Relaxed crystal structures

MnNiAs (P63/mmc), relaxed in r2SCAN:
{"group": "P6_3/mmc", "cell": {"a": 3.948, "c": 6.414}, "sites": [["Mn", "2a", 0, 0, 0], ["Ni", "2c", "1/3", "2/3", 0.25], ["As", "2d", "1/3", "2/3", 0.75]]}

LiNiAs (P63/mmc), relaxed in r2SCAN:
{"group": "P6_3/mmc", "cell": {"a": 4.076, "c": 5.368}, "sites": [["Li", "2a", 0, 0, 0], ["Ni", "2c", "1/3", "2/3", 0.25], ["As", "2d", "1/3", "2/3", 0.75]]}

PuPdAs (P63/mmc), relaxed in r2SCAN:
{"group": "P6_3/mmc", "cell": {"a": 4.347, "c": 7.688}, "sites": [["Pu", "2a", 0, 0, 0], ["Pd", "2c", "1/3", "2/3", 0.25], ["As", "2d", "1/3", "2/3", 0.75]]}

ThPdAs (P63/mmc), relaxed in r2SCAN:
{"group": "P6_3/mmc", "cell": {"a": 4.308, "c": 8.072}, "sites": [["Th", "2a", 0, 0, 0], ["Pd", "2c", "1/3", "2/3", 0.25], ["As", "2d", "1/3", "2/3", 0.75]]}

Pd2As (P63/mmc), relaxed in r2SCAN:
{"group": "P6_3/mmc", "cell": {"a": 4.317, "c": 5.782}, "sites": [["Pd", "2a", 0, 0, 0], ["Pd", "2c", "1/3", "2/3", 0.25], ["As", "2d", "1/3", "2/3", 0.75]]}

PaRhAs (P63/mmc), relaxed in r2SCAN:
{"group": "P6_3/mmc", "cell": {"a": 4.235, "c": 7.585}, "sites": [["Pa", "2a", 0, 0, 0], ["Rh", "2c", "1/3", "2/3", 0.25], ["As", "2d", "1/3", "2/3", 0.75]]}

PaRhAs (P63/mmc), no spin, relaxed in r2SCAN:
{"group": "P6_3/mmc", "cell": {"a": 4.211, "c": 7.608}, "sites": [["Pa", "2a", 0, 0, 0], ["Rh", "2c", "1/3", "2/3", 0.25], ["As", "2d", "1/3", "2/3", 0.75]]}

PuPtAs (P63/mmc), relaxed in r2SCAN:
{"group": "P6_3/mmc", "cell": {"a": 4.309, "c": 7.88}, "sites": [["Pu", "2a", 0, 0, 0], ["Pt", "2c", "1/3", "2/3", 0.25], ["As", "2d", "1/3", "2/3", 0.75]]}

NpPdAs (P63/mmc), relaxed in r2SCAN:
{"group": "P6_3/mmc", "cell": {"a": 4.37, "c": 7.648}, "sites": [["Np", "2a", 0, 0, 0], ["Pd", "2c", "1/3", "2/3", 0.25], ["As", "2d", "1/3", "2/3", 0.75]]}
